Relaxed structures: Cmcm TaB(010) on P-4m2 InGaP2(112) [zincblende (110)]

9 cells of TaB(010) on 2 of InGaP2(112), with [100] along [20-1]; the film is strained by −0.1% and −2.5% in the plane and +0.8% along its normal. The learned potential PET-MAD placed the film on the substrate, for up to three pairs of terminations. DFT then relaxed up to 6 Å on each side of the interface, with the rest of the substrate held and the rest of the film rigid, and the same atoms of each slab alone.

The interface (54 B, 22 Ga, 22 In, 44 P and 54 Ta atoms), relaxed in r2SCAN+rVV10:
196
Lattice="5.6352 8.0219 0 -5.6352 8.0219 0 0 0 48" pbc="T T F"
P -1.456 9.679 7.186
P 4.179 9.679 7.186
P -1.682 5.893 7.341
P 3.953 5.893 7.341
In -0.378 3.819 7.849
In -0.378 11.841 7.849
Ga -0.401 7.747 7.915
Ga 5.234 7.747 7.915
Ga -2.827 5.791 9.438
Ga 2.808 5.791 9.438
P -4.233 7.706 9.405
P 1.402 7.706 9.405
In -2.817 9.8 9.362
In 2.818 9.8 9.362
P 1.413 3.874 9.583
P 1.413 11.896 9.583
P -1.415 5.732 11.386
P -1.415 13.754 11.386
Ga -0.019 3.798 11.507
In -0.017 7.838 11.511
P -1.452 9.914 11.535
P 4.183 9.914 11.535
Ga -0.019 11.82 11.507
In -0.017 15.859 11.511
P 1.409 3.742 13.401
P 1.409 11.764 13.401
In -2.818 5.833 13.486
In 2.818 5.833 13.486
Ga -2.818 9.844 13.486
Ga 2.818 9.844 13.486
P -4.226 7.925 13.571
P 1.409 7.925 13.571
P -1.409 9.784 15.406
P 4.226 9.784 15.406
In 0 3.854 15.491
Ga 0 7.865 15.491
In 0 11.876 15.491
Ga 0 15.887 15.491
P -1.409 5.945 15.576
P -1.409 13.967 15.576
P -4.226 7.805 17.412
P 1.409 7.805 17.412
Ga -2.818 5.886 17.497
Ga 2.818 5.885 17.497
In -2.818 9.896 17.497
In 2.818 9.896 17.497
P 1.409 3.966 17.581
P 1.409 11.988 17.581
P -1.409 5.826 19.417
P -1.409 13.848 19.417
Ga 0 3.906 19.502
In 0 7.917 19.502
Ga 0 11.928 19.502
In 0 15.939 19.502
P -1.409 10.009 19.587
P 4.226 10.009 19.587
P 1.409 3.846 21.422
P 1.409 11.868 21.422
In -2.818 5.938 21.507
In 2.818 5.938 21.507
Ga -2.818 9.949 21.507
Ga 2.818 9.949 21.507
P -4.226 8.029 21.592
P 1.409 8.029 21.592
Ga 5.588 8.036 23.448
In -0.091 11.976 23.429
Ga 0.002 7.972 23.492
P -1.433 9.86 23.466
P 4.189 9.937 23.465
In 0.061 3.948 23.556
P -1.37 6.06 23.596
P 4.246 6.082 23.599
P 1.524 7.873 25.331
Ga -2.906 6.119 25.397
P -4.353 8 25.356
P 1.399 12.165 25.423
P 1.54 4.029 25.6
Ga 2.959 5.944 25.603
In 2.83 10.062 25.628
In -2.665 9.904 25.708
Ga 0.098 4.287 27.473
P -1.9 5.717 27.514
Ga 0.939 12.952 27.525
In 0.204 0.405 27.622
In 0.664 7.334 27.555
P 3.528 5.823 28.086
P -1.617 9.55 28.116
P 3.017 10.226 28.207
Ta -0.493 2.664 29.607
Ta -2.969 4.468 29.575
Ta -1.205 7.208 29.585
Ta 3.261 8.045 29.641
Ta 0.735 9.849 29.606
Ta -1.761 11.636 29.632
Ta 0.064 14.286 29.61
Ta 1.44 5.401 29.653
Ta -3.595 8.995 29.682
B -0.806 4.936 30.442
B -3.346 6.735 30.443
B -0.212 0.472 30.5
B 1.712 3.173 30.457
B 1.064 7.629 30.475
B 2.941 10.291 30.54
B 0.429 12.058 30.452
B 3.571 5.835 30.562
B -1.431 9.404 30.563
B 0.439 4.049 31.403
B -2.073 5.835 31.385
B -4.583 7.613 31.413
B -0.184 8.509 31.436
B 1.683 11.179 31.427
B -0.81 12.959 31.442
B 2.312 6.733 31.451
B 4.189 9.396 31.45
B -2.687 10.301 31.451
Ta 0.746 1.824 32.212
Ta -1.752 3.613 32.209
Ta 2.626 4.498 32.235
Ta 0.114 6.284 32.197
Ta 4.508 7.173 32.235
Ta -2.385 8.056 32.224
Ta 1.994 8.956 32.221
Ta -0.495 10.738 32.223
Ta 1.379 13.406 32.197
Ta -2.069 5.835 34.047
Ta 0.436 4.057 34.053
Ta 2.309 6.726 34.054
Ta -4.571 7.617 34.053
Ta -0.189 8.511 34.06
Ta 4.194 9.404 34.056
Ta -2.695 10.292 34.055
Ta 1.69 11.185 34.056
Ta -0.811 12.969 34.054
B 0.75 1.826 34.806
B -1.755 3.608 34.806
B 2.628 4.5 34.806
B 0.124 6.282 34.806
B 4.506 7.174 34.806
B -2.381 8.065 34.806
B 2.002 8.956 34.806
B -0.503 10.739 34.806
B 1.376 13.413 34.806
B -0.503 2.718 35.834
B -3.008 4.5 35.834
B 1.375 5.392 35.834
B -1.129 7.174 35.834
B 3.253 8.066 35.834
B -3.634 8.957 35.834
B 0.749 9.848 35.834
B -1.755 11.631 35.834
B 0.123 14.305 35.834
Ta -0.19 0.489 36.578
Ta 1.688 3.163 36.578
Ta -0.816 4.946 36.578
Ta 3.567 5.837 36.578
Ta -3.321 6.729 36.578
Ta 1.062 7.62 36.578
Ta -1.442 9.402 36.578
Ta 2.94 10.294 36.578
Ta 0.436 12.076 36.578
Ta -0.503 2.715 38.395
Ta -3.008 4.498 38.395
Ta 1.375 5.389 38.395
Ta -1.129 7.172 38.395
Ta 3.254 8.063 38.395
Ta -3.634 8.954 38.395
Ta 0.749 9.846 38.395
Ta -1.755 11.629 38.395
Ta 0.123 14.303 38.395
B -0.19 0.487 39.173
B 1.689 3.161 39.173
B -0.816 4.944 39.173
B 3.567 5.835 39.173
B -3.32 6.726 39.173
B 1.063 7.618 39.173
B -1.442 9.4 39.173
B 2.941 10.292 39.173
B 0.437 12.074 39.173
B 0.436 4.052 40.128
B -2.068 5.834 40.128
B 2.315 6.726 40.128
B -4.573 7.617 40.128
B -0.19 8.508 40.128
B 4.193 9.4 40.128
B -2.694 10.291 40.128
B 1.689 11.182 40.128
B -0.816 12.965 40.128
Ta 0.751 1.825 40.921
Ta -1.754 3.607 40.921
Ta 2.629 4.498 40.921
Ta 0.125 6.281 40.921
Ta 4.508 7.172 40.921
Ta -2.38 8.064 40.921
Ta 2.003 8.955 40.921
Ta -0.501 10.738 40.921
Ta 1.377 13.412 40.921

The strained slab of Cmcm TaB(010) alone (54 B and 54 Ta atoms), relaxed in r2SCAN+rVV10:
108
Lattice="5.6352 8.0219 0 -5.6352 8.0219 0 0 0 25.6" pbc="T T F"
Ta -0.486 2.765 7.15
Ta -2.989 4.546 7.15
Ta 1.394 5.438 7.15
Ta -1.111 7.221 7.15
Ta 3.272 8.112 7.15
Ta -3.615 9.003 7.15
Ta 0.767 9.895 7.15
Ta -1.738 11.678 7.15
Ta 0.141 14.352 7.15
B -0.172 0.536 7.938
B 1.706 3.21 7.938
B -0.798 4.992 7.938
B 3.585 5.884 7.938
B -3.303 6.775 7.938
B 1.08 7.666 7.938
B -1.424 9.449 7.938
B 2.959 10.34 7.939
B 0.454 12.123 7.938
B 0.454 4.101 8.883
B -2.05 5.884 8.883
B 2.333 6.775 8.883
B -4.555 7.666 8.883
B -0.172 8.558 8.883
B 4.211 9.449 8.883
B -2.677 10.34 8.883
B 1.707 11.232 8.883
B -0.798 13.014 8.883
Ta 0.767 1.873 9.685
Ta -1.737 3.655 9.685
Ta 2.646 4.547 9.685
Ta 0.141 6.33 9.685
Ta 4.524 7.221 9.685
Ta -2.363 8.112 9.685
Ta 2.02 9.003 9.685
Ta -0.485 10.786 9.685
Ta 1.393 13.46 9.685
Ta 0.454 4.101 11.547
Ta -2.05 5.884 11.547
Ta 2.333 6.775 11.547
Ta -4.555 7.666 11.547
Ta -0.172 8.558 11.547
Ta 4.211 9.449 11.547
Ta -2.677 10.34 11.547
Ta 1.706 11.232 11.547
Ta -0.798 13.014 11.547
B 0.767 1.872 12.289
B -1.737 3.655 12.289
B 2.646 4.546 12.289
B 0.141 6.329 12.289
B 4.524 7.22 12.289
B -2.363 8.112 12.289
B 2.02 9.003 12.289
B -0.485 10.786 12.289
B 1.393 13.46 12.289
B -0.486 2.765 13.317
B -2.99 4.547 13.317
B 1.393 5.439 13.317
B -1.112 7.221 13.317
B 3.271 8.113 13.317
B -3.616 9.004 13.317
B 0.767 9.895 13.317
B -1.738 11.678 13.317
B 0.141 14.352 13.317
Ta -0.172 0.536 14.061
Ta 1.706 3.21 14.061
Ta -0.799 4.993 14.061
Ta 3.584 5.884 14.061
Ta -3.303 6.775 14.061
Ta 1.08 7.667 14.061
Ta -1.425 9.449 14.061
Ta 2.958 10.341 14.061
Ta 0.454 12.123 14.061
Ta -0.485 2.762 15.879
Ta -2.99 4.545 15.879
Ta 1.393 5.436 15.879
Ta -1.112 7.219 15.879
Ta 3.271 8.11 15.879
Ta -3.616 9.001 15.879
Ta 0.767 9.893 15.879
Ta -1.738 11.675 15.879
Ta 0.141 14.349 15.879
B -0.172 0.534 16.656
B 1.706 3.208 16.656
B -0.798 4.99 16.656
B 3.585 5.882 16.656
B -3.303 6.773 16.656
B 1.08 7.665 16.656
B -1.424 9.447 16.656
B 2.959 10.338 16.656
B 0.454 12.121 16.656
B 0.454 4.099 17.611
B -2.05 5.881 17.611
B 2.333 6.772 17.611
B -4.555 7.664 17.611
B -0.172 8.555 17.611
B 4.211 9.447 17.611
B -2.676 10.338 17.611
B 1.706 11.229 17.611
B -0.798 13.012 17.611
Ta 0.768 1.871 18.404
Ta -1.736 3.654 18.404
Ta 2.647 4.545 18.404
Ta 0.142 6.328 18.404
Ta 4.525 7.219 18.404
Ta -2.362 8.111 18.404
Ta 2.021 9.002 18.404
Ta -0.484 10.784 18.404
Ta 1.395 13.458 18.404

The interface (54 B, 22 Ga, 22 In, 44 P and 54 Ta atoms), relaxed in r2SCAN+rVV10:
196
Lattice="5.6352 8.0219 0 -5.6352 8.0219 0 0 0 48" pbc="T T F"
P -1.456 9.679 7.199
P 4.179 9.679 7.199
P -1.682 5.893 7.354
P 3.953 5.893 7.354
In -0.378 3.819 7.862
Ga -0.401 7.747 7.927
Ga 5.234 7.747 7.927
In -0.378 11.841 7.862
P -4.233 7.706 9.418
P 1.402 7.706 9.418
In -2.817 9.8 9.375
In 2.818 9.8 9.375
Ga -2.827 5.791 9.451
Ga 2.808 5.791 9.451
P 1.413 3.874 9.595
P 1.413 11.896 9.595
P -1.415 5.732 11.398
P -1.415 13.754 11.398
Ga -0.019 3.798 11.519
In -0.017 7.838 11.524
P -1.452 9.914 11.548
P 4.183 9.914 11.548
Ga -0.019 11.82 11.519
In -0.017 15.859 11.524
P 1.409 3.742 13.414
P 1.409 11.764 13.414
In -2.818 5.833 13.499
In 2.818 5.833 13.499
Ga -2.818 9.844 13.499
Ga 2.818 9.844 13.499
P -4.226 7.925 13.584
P 1.409 7.925 13.584
P -1.409 9.784 15.419
P 4.226 9.784 15.419
In 0 3.854 15.504
Ga 0 7.865 15.504
In 0 11.876 15.504
Ga 0 15.887 15.504
P -1.409 5.945 15.589
P -1.409 13.967 15.589
P -4.226 7.805 17.424
P 1.409 7.805 17.424
Ga -2.818 5.886 17.509
Ga 2.818 5.885 17.509
In -2.818 9.896 17.509
In 2.818 9.896 17.509
P 1.409 3.966 17.594
P 1.409 11.988 17.594
P -1.409 5.826 19.43
P -1.409 13.848 19.43
Ga 0 3.906 19.515
In 0 7.917 19.515
Ga 0 11.928 19.515
In 0 15.939 19.515
P -1.409 10.009 19.599
P 4.226 10.009 19.599
P 1.409 3.846 21.435
P 1.409 11.868 21.435
In -2.818 5.938 21.52
In 2.818 5.938 21.52
Ga -2.818 9.949 21.52
Ga 2.818 9.949 21.52
P -4.226 8.029 21.605
P 1.409 8.029 21.605
Ga -0.083 8.003 23.433
P 4.292 9.846 23.388
In 0.018 3.934 23.536
P -1.499 9.896 23.533
In -0.025 11.959 23.528
Ga 0.053 15.948 23.531
P -1.381 6.058 23.608
P -1.392 14.06 23.59
P 1.403 7.89 25.242
In 2.857 9.959 25.418
Ga -2.816 6.129 25.485
P 1.599 12.133 25.493
Ga 2.951 6.094 25.635
P -4.373 7.907 25.573
P 1.335 4.095 25.671
In -2.909 10.002 25.724
In -0.485 15.007 27.3
In 0.38 8.039 27.437
Ga -0.037 3.668 27.601
Ga 0.903 12.536 27.634
P -1.935 6.068 27.866
P -1.38 10.444 27.89
P 2.439 5.402 28.018
P 3.083 9.711 27.954
B -1.316 2.603 29.137
B -3.211 5.293 29.157
B -0.771 7.015 29.195
B 1.819 8.873 29.239
B -2.62 9.704 29.241
B -0.112 11.456 29.176
B 1.173 4.405 29.252
B 3.638 6.158 29.361
B -5.079 7.953 29.361
Ta 0.875 2.107 29.843
Ta -1.017 4.815 29.836
Ta 4.023 8.362 29.814
Ta 2.088 11.091 29.809
Ta -2.284 11.946 29.793
Ta 0.212 13.754 29.823
Ta 1.466 6.631 29.874
Ta -2.935 7.523 29.857
Ta -0.402 9.262 29.854
Ta -1.334 2.593 31.641
Ta -3.223 5.282 31.645
Ta 1.165 4.373 31.671
Ta 3.667 6.157 31.699
Ta -0.732 7.056 31.668
Ta -5.098 7.94 31.719
Ta 1.799 8.844 31.668
Ta -2.587 9.723 31.682
Ta -0.091 11.51 31.657
B 0.85 2.15 32.41
B -1.031 4.821 32.404
B 1.471 6.612 32.412
B -2.908 7.497 32.409
B 3.982 8.39 32.405
B -0.395 9.283 32.411
B 2.107 11.071 32.393
B -2.28 11.954 32.406
B 0.226 13.735 32.414
B -2.279 3.935 33.447
B -0.407 1.267 33.469
B 2.103 3.042 33.471
B 0.221 5.717 33.464
B -4.157 6.599 33.475
B 2.727 7.501 33.473
B -1.652 8.389 33.465
B 0.852 10.177 33.458
B -1.021 12.841 33.468
Ta -0.091 3.489 34.216
Ta 2.413 5.271 34.222
Ta -1.967 6.158 34.217
Ta 4.921 7.055 34.229
Ta 0.537 7.946 34.213
Ta -3.843 8.837 34.224
Ta 3.042 9.732 34.214
Ta -1.337 10.618 34.219
Ta 1.168 12.399 34.214
Ta -0.401 1.26 36.027
Ta 2.104 3.042 36.027
Ta -2.279 3.933 36.027
Ta 0.225 5.716 36.027
Ta -4.158 6.607 36.027
Ta 2.73 7.499 36.027
Ta -1.653 8.39 36.027
Ta 0.852 10.173 36.027
Ta -1.027 12.847 36.027
B -0.087 3.487 36.766
B 2.418 5.27 36.766
B -1.965 6.161 36.766
B 4.922 7.053 36.766
B 0.539 7.944 36.766
B -3.844 8.835 36.766
B 3.044 9.726 36.766
B -1.339 10.618 36.766
B 1.165 12.4 36.766
B -1.338 2.596 37.825
B 1.166 4.379 37.825
B -3.217 5.27 37.825
B 3.671 6.162 37.825
B -0.712 7.053 37.825
B -5.095 7.944 37.825
B 1.792 8.836 37.825
B -2.591 9.727 37.825
B -0.086 11.51 37.825
Ta 0.853 2.149 38.527
Ta -1.025 4.823 38.527
Ta 1.479 6.606 38.527
Ta -2.904 7.497 38.527
Ta 3.984 8.388 38.527
Ta -0.399 9.28 38.527
Ta 2.106 11.062 38.527
Ta -2.277 11.954 38.527
Ta 0.227 13.736 38.527
Ta -1.337 2.596 40.428
Ta 1.168 4.379 40.428
Ta -3.215 5.27 40.428
Ta 3.672 6.161 40.428
Ta -0.711 7.053 40.428
Ta -5.094 7.944 40.428
Ta 1.794 8.835 40.428
Ta -2.589 9.726 40.428
Ta -0.085 11.509 40.428
B 0.855 2.15 40.828
B -1.024 4.824 40.828
B 1.481 6.606 40.828
B -2.902 7.498 40.828
B 3.985 8.389 40.828
B -0.398 9.28 40.828
B 2.107 11.063 40.828
B -2.276 11.954 40.828
B 0.228 13.737 40.828

The strained slab of Cmcm TaB(010) alone (54 B and 54 Ta atoms), relaxed in r2SCAN+rVV10:
108
Lattice="5.6352 8.0219 0 -5.6352 8.0219 0 0 0 25.6" pbc="T T F"
B -1.338 2.6 7.01
B 1.167 4.383 7.01
B -3.216 5.274 7.01
B 3.671 6.165 7.01
B -0.712 7.057 7.01
B -5.095 7.948 7.01
B 1.793 8.839 7.01
B -2.59 9.731 7.01
B -0.086 11.513 7.01
Ta 0.854 2.155 7.455
Ta -1.025 4.829 7.455
Ta 1.48 6.611 7.455
Ta -2.903 7.503 7.455
Ta 3.984 8.394 7.455
Ta -0.399 9.285 7.455
Ta 2.106 11.068 7.455
Ta -2.277 11.959 7.455
Ta 0.227 13.742 7.455
Ta -1.338 2.6 9.37
Ta 1.166 4.383 9.37
Ta -3.216 5.274 9.37
Ta 3.671 6.166 9.37
Ta -0.712 7.057 9.37
Ta -5.095 7.948 9.37
Ta 1.792 8.84 9.37
Ta -2.59 9.731 9.37
Ta -0.086 11.514 9.37
B 0.853 2.155 10.065
B -1.025 4.829 10.065
B 1.48 6.611 10.065
B -2.903 7.503 10.065
B 3.984 8.394 10.065
B -0.399 9.285 10.065
B 2.106 11.068 10.065
B -2.277 11.959 10.065
B 0.227 13.742 10.065
B -0.399 1.264 11.146
B 2.106 3.046 11.146
B -2.277 3.937 11.146
B 0.227 5.72 11.146
B -4.156 6.611 11.146
B 2.732 7.503 11.146
B -1.651 8.394 11.146
B 0.853 10.177 11.146
B -1.025 12.851 11.146
Ta -0.086 3.492 11.896
Ta 2.419 5.275 11.896
Ta -1.964 6.166 11.896
Ta 4.923 7.057 11.896
Ta 0.54 7.949 11.896
Ta -3.843 8.84 11.896
Ta 3.045 9.731 11.896
Ta -1.338 10.622 11.896
Ta 1.166 12.405 11.896
Ta -0.399 1.264 13.71
Ta 2.106 3.046 13.71
Ta -2.277 3.938 13.71
Ta 0.227 5.72 13.71
Ta -4.156 6.612 13.71
Ta 2.732 7.503 13.71
Ta -1.651 8.394 13.71
Ta 0.853 10.177 13.71
Ta -1.025 12.851 13.71
B -0.085 3.491 14.45
B 2.42 5.274 14.45
B -1.963 6.165 14.45
B 4.924 7.057 14.45
B 0.541 7.948 14.45
B -3.842 8.839 14.45
B 3.046 9.731 14.45
B -1.337 10.622 14.45
B 1.167 12.405 14.45
B -1.337 2.601 15.509
B 1.168 4.383 15.509
B -3.215 5.275 15.509
B 3.672 6.166 15.509
B -0.711 7.057 15.509
B -5.093 7.949 15.509
B 1.794 8.84 15.509
B -2.589 9.731 15.509
B -0.084 11.514 15.509
Ta 0.855 2.153 16.21
Ta -1.023 4.827 16.21
Ta 1.481 6.61 16.21
Ta -2.902 7.501 16.21
Ta 3.986 8.393 16.21
Ta -0.397 9.284 16.21
Ta 2.107 11.066 16.21
Ta -2.276 11.958 16.21
Ta 0.229 13.74 16.21
Ta -1.335 2.6 18.112
Ta 1.169 4.383 18.112
Ta -3.213 5.274 18.112
Ta 3.674 6.165 18.112
Ta -0.709 7.057 18.112
Ta -5.092 7.948 18.112
Ta 1.796 8.839 18.112
Ta -2.587 9.731 18.112
Ta -0.083 11.513 18.112
B 0.856 2.154 18.511
B -1.022 4.828 18.511
B 1.482 6.611 18.511
B -2.901 7.502 18.511
B 3.987 8.393 18.511
B -0.396 9.285 18.511
B 2.109 11.067 18.511
B -2.274 11.959 18.511
B 0.23 13.741 18.511
